Relaxed structures from a DFT study of the bcc W(110) / 7 F atoms per nm² / bcc W(110) junction

They can include metastable forms and reference structures, such as a clean host or a free molecule. Learned potentials proposed many of the starting structures, and made any amorphous part.

The stack (F4W76), relaxed in r2SCAN under constraints:
80
Lattice="7.7624 0 0 2.5875 7.3185 0 0 0 34" pbc="T T F"
W 3.881 0 6.5
W 1.294 0.915 6.5
W 6.469 1.83 6.5
W 3.881 2.744 6.5
W 1.294 3.659 6.5
W 6.469 4.574 6.5
W 3.881 5.489 6.5
W 9.056 6.404 6.5
W 0 0 8.741
W 5.175 0.915 8.741
W 2.587 1.83 8.741
W 7.762 2.744 8.741
W 5.175 3.659 8.741
W 2.587 4.574 8.741
W 7.762 5.489 8.741
W 5.175 6.404 8.741
W 1.281 0.915 10.992
W 6.462 1.827 10.978
W 3.869 2.739 10.986
W 1.297 3.667 10.989
W 6.467 4.568 10.969
W 3.876 5.489 10.986
W 9.059 6.411 10.988
W 6.462 7.313 10.989
W 5.184 0.928 13.197
W 2.559 1.819 13.237
W 7.769 2.765 13.195
W 5.15 3.665 13.207
W 2.603 4.587 13.233
W 7.767 5.487 13.217
W 5.204 6.4 13.189
W 2.623 7.317 13.227
F 0.189 0.209 15.425
W 6.439 1.829 15.416
W 3.853 2.771 15.423
W 8.992 3.613 15.423
W 6.386 4.503 15.419
W 6.509 7.299 15.385
W 8.894 6.293 15.452
F 2.267 0.018 16.425
W 2.56 1.771 17.631
W 5.134 3.643 17.645
W 5.137 0.868 17.682
W 7.577 2.686 17.677
W 2.389 4.345 17.663
W 7.666 5.455 17.661
F 4.028 5.593 17.702
F 0.712 0.735 17.827
W 1.169 0.832 19.915
W 6.319 1.757 19.914
W 3.772 2.663 19.874
W 8.952 3.581 19.884
W 6.395 4.52 19.894
W 3.791 5.409 19.888
W 8.963 6.343 19.875
W 6.349 7.228 19.863
W 5.054 0.836 22.117
W 2.479 1.758 22.119
W 7.654 2.67 22.129
W 5.07 3.592 22.122
W 2.491 4.5 22.116
W 7.669 5.418 22.114
W 5.065 6.327 22.105
W 10.247 7.249 22.111
W 1.186 0.843 24.361
W 6.361 1.757 24.361
W 3.774 2.672 24.361
W 8.949 3.587 24.361
W 6.361 4.502 24.361
W 3.774 5.417 24.361
W 8.949 6.331 24.361
W 6.361 7.246 24.361
W 5.067 0.843 26.601
W 2.48 1.757 26.601
W 7.655 2.672 26.601
W 5.067 3.587 26.601
W 2.48 4.502 26.601
W 7.655 5.417 26.601
W 5.067 6.331 26.601
W 10.242 7.246 26.601

One of the parted halves (F4W38), relaxed in r2SCAN with the first 16 atoms held:
42
Lattice="7.7624 0 0 2.5875 7.3185 0 0 0 34" pbc="T T F"
W 3.881 0 6.5
W 1.294 0.915 6.5
W 6.469 1.83 6.5
W 3.881 2.744 6.5
W 1.294 3.659 6.5
W 6.469 4.574 6.5
W 3.881 5.489 6.5
W 9.056 6.404 6.5
W 0 0 8.741
W 5.175 0.915 8.741
W 2.587 1.83 8.741
W 7.762 2.744 8.741
W 5.175 3.659 8.741
W 2.587 4.574 8.741
W 7.762 5.489 8.741
W 5.175 6.404 8.741
W 6.477 1.819 10.946
W 3.885 0.002 10.979
W 1.301 0.916 10.992
W 3.892 2.754 11.009
W 9.053 3.657 10.979
W 6.456 4.568 11.008
W 3.874 5.5 10.95
W 9.053 6.399 10.991
W 7.747 0.02 13.168
W 5.176 0.952 13.234
W 7.727 2.756 13.234
W 5.17 3.665 13.173
W 2.602 4.559 13.234
W 5.185 6.385 13.237
W 2.571 1.824 13.279
W 7.772 5.503 13.279
W 3.879 0.066 15.226
W 9.005 3.687 15.225
W 1.24 0.923 15.383
W 3.845 5.55 15.363
W 9.066 6.459 15.381
W 6.543 1.722 15.493
F 2.823 0.967 16.793
F 8.513 4.977 16.796
F 4.488 4.706 16.892
F 6.012 2.469 17.115

One of the parted halves (F2W39), relaxed in r2SCAN with the first 16 atoms held:
41
Lattice="7.7624 0 0 2.5875 7.3185 0 0 0 34" pbc="T T F"
W 3.881 0 6.5
W 1.294 0.915 6.5
W 6.469 1.83 6.5
W 3.881 2.744 6.5
W 1.294 3.659 6.5
W 6.469 4.574 6.5
W 3.881 5.489 6.5
W 9.056 6.404 6.5
W 0 0 8.741
W 5.175 0.915 8.741
W 2.587 1.83 8.741
W 7.762 2.744 8.741
W 5.175 3.659 8.741
W 2.587 4.574 8.741
W 7.762 5.489 8.741
W 5.175 6.404 8.741
W 1.292 0.917 10.98
W 6.466 1.828 10.971
W 3.885 2.748 10.995
W 1.295 3.661 10.971
W 6.47 4.572 10.988
W 3.884 5.489 10.982
W 9.051 6.401 10.995
W 6.468 7.317 10.982
W 2.588 1.818 13.19
W 7.75 2.76 13.211
W 5.167 3.645 13.248
W 7.777 5.491 13.249
W 5.196 6.376 13.248
W 2.599 7.316 13.191
W 5.168 0.913 13.252
W 2.591 4.58 13.251
W 1.322 0.875 15.344
W 6.549 1.802 15.319
W 1.285 3.578 15.313
W 3.869 0.082 15.394
W 3.869 2.703 15.417
W 3.806 5.528 15.393
W 9.097 6.404 15.419
F 4.512 4.176 16.803
F 7.494 6.28 16.804

One of the parted halves (F3W39), relaxed in r2SCAN with the first 16 atoms held:
42
Lattice="7.7624 0 0 2.5875 7.3185 0 0 0 34" pbc="T T F"
W 3.881 0 6.5
W 1.294 0.915 6.5
W 6.469 1.83 6.5
W 3.881 2.744 6.5
W 1.294 3.659 6.5
W 6.469 4.574 6.5
W 3.881 5.489 6.5
W 9.056 6.404 6.5
W 0 0 8.741
W 5.175 0.915 8.741
W 2.587 1.83 8.741
W 7.762 2.744 8.741
W 5.175 3.659 8.741
W 2.587 4.574 8.741
W 7.762 5.489 8.741
W 5.175 6.404 8.741
W 1.29 0.918 10.979
W 6.462 1.829 10.967
W 3.884 2.751 10.997
W 1.295 3.664 10.968
W 6.469 4.573 10.988
W 3.883 5.491 10.983
W 9.047 6.402 10.997
W 6.466 7.318 10.984
W 0.004 0.001 13.189
W 2.586 1.824 13.188
W 7.753 2.753 13.205
W 5.161 3.644 13.245
W 7.779 5.495 13.246
W 5.194 6.375 13.245
W 5.174 0.921 13.257
W 2.58 4.575 13.255
W 1.341 0.848 15.317
W 3.903 0.089 15.396
W 6.598 1.849 15.386
W 3.843 2.704 15.407
W 8.988 3.542 15.383
W 3.786 5.495 15.394
W 9.103 6.426 15.408
F 7.206 3.527 16.512
F 4.421 4.156 16.83
F 7.542 6.362 16.83

One of the parted halves (F2W39), relaxed in r2SCAN with the first 16 atoms held:
41
Lattice="7.7624 0 0 2.5875 7.3185 0 0 0 34" pbc="T T F"
W 3.881 0 6.5
W 1.294 0.915 6.5
W 6.469 1.83 6.5
W 3.881 2.744 6.5
W 1.294 3.659 6.5
W 6.469 4.574 6.5
W 3.881 5.489 6.5
W 9.056 6.404 6.5
W 0 0 8.741
W 5.175 0.915 8.741
W 2.587 1.83 8.741
W 7.762 2.744 8.741
W 5.175 3.659 8.741
W 2.587 4.574 8.741
W 7.762 5.489 8.741
W 5.175 6.404 8.741
W 3.879 0 10.982
W 1.291 0.918 10.98
W 6.466 1.829 10.971
W 3.884 2.75 10.995
W 1.295 3.663 10.971
W 6.469 4.573 10.988
W 3.883 5.491 10.982
W 9.05 6.403 10.995
W 0.009 0 13.191
W 2.585 1.82 13.19
W 7.748 2.763 13.211
W 5.165 3.647 13.247
W 7.775 5.494 13.249
W 5.194 6.378 13.248
W 5.166 0.915 13.252
W 2.589 4.582 13.251
W 1.319 0.879 15.344
W 6.547 1.807 15.319
W 1.283 3.58 15.314
W 3.866 0.086 15.394
W 3.867 2.706 15.416
W 3.805 5.532 15.393
W 9.095 6.407 15.42
F 4.511 4.18 16.802
F 7.494 6.287 16.806

One of the parted halves (F2W39), relaxed in r2SCAN with the first 16 atoms held:
41
Lattice="7.7624 0 0 2.5875 7.3185 0 0 0 34" pbc="T T F"
W 3.922 0.017 24.563
W 1.334 0.932 24.563
W 6.509 1.847 24.563
W 3.922 2.761 24.563
W 1.334 3.676 24.563
W 6.509 4.591 24.563
W 3.922 5.506 24.563
W 9.097 6.421 24.563
W 0.041 0.017 26.804
W 5.216 0.932 26.804
W 2.628 1.847 26.804
W 7.803 2.761 26.804
W 5.216 3.676 26.804
W 2.628 4.591 26.804
W 7.803 5.506 26.804
W 5.216 6.421 26.804
F 3.26 3.279 16.502
F 6.242 5.384 16.501
W 2.617 1.807 17.888
W 2.553 4.632 17.911
W 7.844 5.51 17.884
W 5.204 6.506 17.91
W 5.297 0.907 17.984
W 7.795 2.681 17.99
W 2.657 7.298 17.96
W 3.916 0.017 20.052
W 1.335 0.922 20.114
W 6.498 1.864 20.093
W 3.915 2.749 20.057
W 1.339 3.684 20.053
W 6.525 4.596 20.055
W 3.944 5.479 20.056
W 9.109 6.421 20.113
W 0.039 0.02 22.324
W 5.214 0.931 22.333
W 2.633 1.851 22.309
W 7.805 2.764 22.333
W 5.217 3.675 22.316
W 2.631 4.593 22.321
W 7.798 5.504 22.309
W 5.215 6.42 22.322

One of the parted halves (F4W38), relaxed in r2SCAN with the first 16 atoms held:
42
Lattice="7.7624 0 0 2.5875 7.3185 0 0 0 34" pbc="T T F"
W 3.881 0 6.5
W 1.294 0.915 6.5
W 6.469 1.83 6.5
W 3.881 2.744 6.5
W 1.294 3.659 6.5
W 6.469 4.574 6.5
W 3.881 5.489 6.5
W 9.056 6.404 6.5
W 0 0 8.741
W 5.175 0.915 8.741
W 2.587 1.83 8.741
W 7.762 2.744 8.741
W 5.175 3.659 8.741
W 2.587 4.574 8.741
W 7.762 5.489 8.741
W 5.175 6.404 8.741
W 6.474 1.819 10.948
W 3.876 5.5 10.948
W 3.881 0 10.967
W 1.296 0.92 10.991
W 3.892 2.752 11.009
W 1.294 3.659 10.991
W 6.458 4.566 11.009
W 9.054 6.398 10.991
W -0.001 0 13.164
W 5.179 0.936 13.212
W 5.175 3.659 13.181
W 5.171 6.382 13.212
W 2.579 1.812 13.282
W 7.734 2.768 13.252
W 2.616 4.55 13.252
W 7.771 5.506 13.281
W 3.881 0.001 15.185
W 9.055 3.66 15.249
W 1.231 0.922 15.389
W 6.427 1.678 15.444
W 3.921 5.64 15.443
W 9.117 6.397 15.388
F 1.768 2.305 16.835
F 8.586 5.016 16.837
F 5.951 2.524 17.032
F 4.388 4.79 17.031

One of the parted halves (W40), relaxed in r2SCAN with the first 16 atoms held:
40
Lattice="7.7624 0 0 2.5875 7.3185 0 0 0 34" pbc="T T F"
W 3.922 0.017 24.563
W 1.334 0.932 24.563
W 6.509 1.847 24.563
W 3.922 2.761 24.563
W 1.334 3.676 24.563
W 6.509 4.591 24.563
W 3.922 5.506 24.563
W 9.097 6.421 24.563
W 0.041 0.017 26.804
W 5.216 0.932 26.804
W 2.628 1.847 26.804
W 7.803 2.761 26.804
W 5.216 3.676 26.804
W 2.628 4.591 26.804
W 7.803 5.506 26.804
W 5.216 6.421 26.804
W 0.04 0.017 17.912
W 5.215 0.932 17.912
W 2.627 1.847 17.912
W 7.803 2.762 17.913
W 5.215 3.676 17.912
W 2.628 4.591 17.912
W 7.802 5.506 17.912
W 5.215 6.421 17.912
W 3.922 0.017 20.073
W 1.334 0.932 20.073
W 6.509 1.847 20.072
W 3.922 2.761 20.072
W 1.334 3.676 20.073
W 6.509 4.591 20.073
W 3.922 5.506 20.073
W 9.096 6.421 20.072
W 0.041 0.017 22.32
W 5.215 0.932 22.32
W 2.628 1.847 22.32
W 7.803 2.761 22.32
W 5.215 3.676 22.32
W 2.628 4.591 22.32
W 7.803 5.506 22.32
W 5.215 6.421 22.32

One of the parted halves (F3W39), relaxed in r2SCAN with the first 16 atoms held:
42
Lattice="7.7624 0 0 2.5875 7.3185 0 0 0 34" pbc="T T F"
W 3.881 0 6.5
W 1.294 0.915 6.5
W 6.469 1.83 6.5
W 3.881 2.744 6.5
W 1.294 3.659 6.5
W 6.469 4.574 6.5
W 3.881 5.489 6.5
W 9.056 6.404 6.5
W 0 0 8.741
W 5.175 0.915 8.741
W 2.587 1.83 8.741
W 7.762 2.744 8.741
W 5.175 3.659 8.741
W 2.587 4.574 8.741
W 7.762 5.489 8.741
W 5.175 6.404 8.741
W 3.887 0 10.967
W 1.296 0.912 10.979
W 6.47 1.83 10.984
W 3.889 2.745 10.997
W 9.054 3.657 10.983
W 6.468 4.575 10.988
W 3.879 5.483 10.968
W 9.052 6.397 10.997
W 7.762 0.005 13.188
W 2.581 1.828 13.189
W 7.741 2.772 13.245
W 5.157 3.652 13.245
W 7.774 5.503 13.245
W 5.182 6.395 13.205
W 5.174 0.908 13.257
W 2.593 4.572 13.255
W 1.244 0.981 15.316
W 6.444 1.74 15.395
W 3.832 2.721 15.407
W 1.386 3.653 15.393
W 3.947 5.605 15.384
W 9.092 6.444 15.407
W 6.337 7.299 15.387
F 5.726 5.621 16.515
F 5.393 2.791 16.829
F 8.509 4.99 16.829

One of the parted halves (FW39), relaxed in r2SCAN with the first 16 atoms held:
40
Lattice="7.7624 0 0 2.5875 7.3185 0 0 0 34" pbc="T T F"
W 3.922 0.017 24.563
W 1.334 0.932 24.563
W 6.509 1.847 24.563
W 3.922 2.761 24.563
W 1.334 3.676 24.563
W 6.509 4.591 24.563
W 3.922 5.506 24.563
W 9.097 6.421 24.563
W 0.041 0.017 26.804
W 5.216 0.932 26.804
W 2.628 1.847 26.804
W 7.803 2.761 26.804
W 5.216 3.676 26.804
W 2.628 4.591 26.804
W 7.803 5.506 26.804
W 5.216 6.421 26.804
F 3.267 3.271 16.504
W 5.302 0.869 17.948
W 2.623 1.801 17.891
W 2.591 4.63 17.92
W 5.215 6.48 17.943
W 0.076 0.01 17.954
W 7.779 2.783 17.996
W 7.86 5.541 17.964
W 3.911 0.021 20.059
W 1.333 0.917 20.105
W 6.494 1.864 20.086
W 3.913 2.748 20.055
W 1.341 3.671 20.059
W 6.505 4.586 20.062
W 3.932 5.477 20.07
W 9.094 6.42 20.102
W 0.045 0.02 22.328
W 5.217 0.927 22.327
W 2.636 1.852 22.309
W 7.804 2.762 22.329
W 5.22 3.677 22.317
W 2.631 4.593 22.323
W 7.799 5.503 22.313
W 5.216 6.423 22.325
